Relaxed structures: CsBeBr3

One point defect at a time was put into CsBeBr3: Be vacancy; Cs vacancy. The perfect cell has 40 atoms. Its lattice was held, and the atoms relaxed.

A neutral Be vacancy in CsBeBr3 (C2/m), 40-atom cell, relaxed in r2SCAN:
39
Lattice="-0.1758 9.5555 5.9336 -0.1758 -9.5555 5.9336 11.8925 0 -0.0098" pbc="T T T"
Br 4.557 0.26 1.202
Br 1.129 2.167 1.361
Cs 9.72 0.13 1.512
Cs 2.032 -0.009 4.227
Cs 8.11 4.626 4.157
Cs 7.838 -4.994 4.401
Br 4.592 -6.836 4.558
Br 4.611 -2.674 4.586
Br 10.487 -2.084 4.601
Br 10.525 2.036 4.626
Br 4.523 2.724 4.676
Br 10.47 7.419 4.655
Br 1.09 -4.72 4.796
Br 7.007 0.02 4.773
Br 1.05 4.744 4.76
Br 5.083 6.733 5.013
Be 5.77 -8.164 5.929
Be -0.176 -6.191 5.934
Be -0.176 -3.24 5.934
Be 5.77 -1.46 5.929
Be 5.77 1.514 5.929
Be -0.176 3.25 5.934
Be -0.176 6.228 5.934
Br 6.457 6.733 6.845
Br 10.451 -4.72 7.061
Br 4.534 0.02 7.084
Br 10.491 4.744 7.097
Br 1.016 2.036 7.231
Br 7.018 2.724 7.181
Br 1.071 7.419 7.203
Br 6.949 -6.836 7.299
Br 6.93 -2.674 7.271
Br 1.053 -2.084 7.256
Cs 3.703 -4.994 7.456
Cs 9.509 -0.009 7.63
Cs 3.431 4.626 7.701
Cs 1.821 0.13 10.345
Br 10.412 2.167 10.496
Br 6.984 0.26 10.655

A neutral Be vacancy in CsBeBr3 (C2/m), 40-atom cell, relaxed in PBEsol:
39
Lattice="-0.2214 9.4113 5.8825 -0.2214 -9.4113 5.8825 11.7155 0 -0.1062" pbc="T T T"
Br 4.464 0.254 1.142
Cs 9.607 0.15 1.379
Br 1.117 2.124 1.362
Cs 7.935 4.555 4.107
Cs 1.95 -0.018 4.209
Cs 7.658 -4.945 4.341
Br 4.471 -6.727 4.455
Br 4.486 -2.66 4.491
Br 10.268 -2.033 4.459
Br 10.301 1.98 4.492
Br 10.246 7.324 4.52
Br 4.394 2.7 4.581
Br 1.041 -4.643 4.748
Br 6.866 0.016 4.679
Br 0.988 4.668 4.704
Br 4.986 6.657 4.889
Be 5.636 -8.039 5.829
Be 5.636 -1.445 5.829
Be 5.636 1.488 5.829
Be -0.221 -6.088 5.883
Be -0.221 -3.186 5.883
Be -0.221 3.198 5.883
Be -0.221 6.132 5.883
Br 6.287 6.657 6.77
Br 10.232 -4.643 6.911
Br 4.407 0.016 6.98
Br 10.285 4.668 6.955
Br 6.879 2.7 7.077
Br 1.027 7.324 7.139
Br 6.801 -6.727 7.203
Br 6.787 -2.66 7.167
Br 1.005 -2.033 7.2
Br 0.972 1.98 7.167
Cs 3.615 -4.945 7.317
Cs 9.323 -0.018 7.45
Cs 3.338 4.555 7.552
Cs 1.666 0.15 10.279
Br 10.156 2.124 10.297
Br 6.809 0.254 10.517

A neutral Cs vacancy in CsBeBr3 (C2/m), 40-atom cell, relaxed in r2SCAN:
39
Lattice="-0.1758 9.5555 5.9336 -0.1758 -9.5555 5.9336 11.8925 0 -0.0098" pbc="T T T"
Br 4.726 0 1.174
Cs 9.94 0 1.664
Cs 7.848 -4.799 4.323
Cs 7.848 4.799 4.323
Br 10.415 -2.182 4.607
Br 10.415 2.182 4.607
Br 4.583 -6.9 4.65
Br 1.073 -4.767 4.75
Br 4.608 -2.741 4.652
Br 4.608 2.741 4.652
Br 1.073 4.767 4.75
Br 4.583 6.9 4.65
Br 6.999 0 4.764
Be -0.148 -6.257 5.903
Be 11.71 -3.302 5.886
Be 5.751 -1.463 5.923
Be 5.751 1.463 5.923
Be 11.71 3.302 5.886
Be -0.148 6.257 5.903
Be 5.797 -8.103 5.963
Be 5.797 8.103 5.963
Br 4.469 0 7.021
Br 10.494 -4.798 7.072
Br 10.494 4.798 7.072
Br 1.032 -7.455 7.21
Br 0.986 -2.093 7.216
Br 0.986 2.093 7.216
Br 1.032 7.455 7.21
Br 7.008 -6.895 7.264
Br 6.964 -2.622 7.283
Br 6.964 2.622 7.283
Br 7.008 6.895 7.264
Cs 9.661 0 7.482
Cs 3.597 -4.791 7.579
Cs 3.597 4.791 7.579
Cs 1.783 0 10.221
Br 10.33 -2.122 10.517
Br 10.33 2.122 10.517
Br 6.882 0 10.736

A neutral Cs vacancy in CsBeBr3 (C2/m), 40-atom cell, relaxed in PBEsol:
39
Lattice="-0.2214 9.4113 5.8825 -0.2214 -9.4113 5.8825 11.7155 0 -0.1062" pbc="T T T"
Br 4.641 0 1.126
Cs 9.824 0 1.544
Cs 7.676 -4.728 4.263
Cs 7.676 4.728 4.263
Br 4.511 -2.747 4.543
Br 10.183 -2.129 4.477
Br 10.183 2.129 4.477
Br 4.511 2.747 4.543
Br 4.453 -6.779 4.557
Br 4.453 6.779 4.557
Br 1.017 -4.684 4.704
Br 6.866 0 4.663
Br 1.017 4.684 4.704
Be 11.478 -3.248 5.746
Be 11.478 3.248 5.746
Be 5.62 -1.443 5.812
Be 5.62 1.443 5.812
Be 5.664 -7.977 5.866
Be -0.191 -6.16 5.852
Be -0.191 6.16 5.852
Be 5.664 7.977 5.866
Br 10.277 -4.729 6.924
Br 4.311 0 6.867
Br 10.277 4.729 6.924
Br 0.989 -7.356 7.153
Br 6.868 -6.767 7.158
Br 6.813 -2.586 7.191
Br 0.922 -2.038 7.172
Br 0.922 2.038 7.172
Br 6.813 2.586 7.191
Br 6.868 6.767 7.158
Br 0.989 7.356 7.153
Cs 9.477 0 7.309
Cs 3.504 -4.706 7.435
Cs 3.504 4.706 7.435
Cs 1.647 0 10.162
Br 10.069 -2.068 10.332
Br 10.069 2.068 10.332
Br 6.7 0 10.598
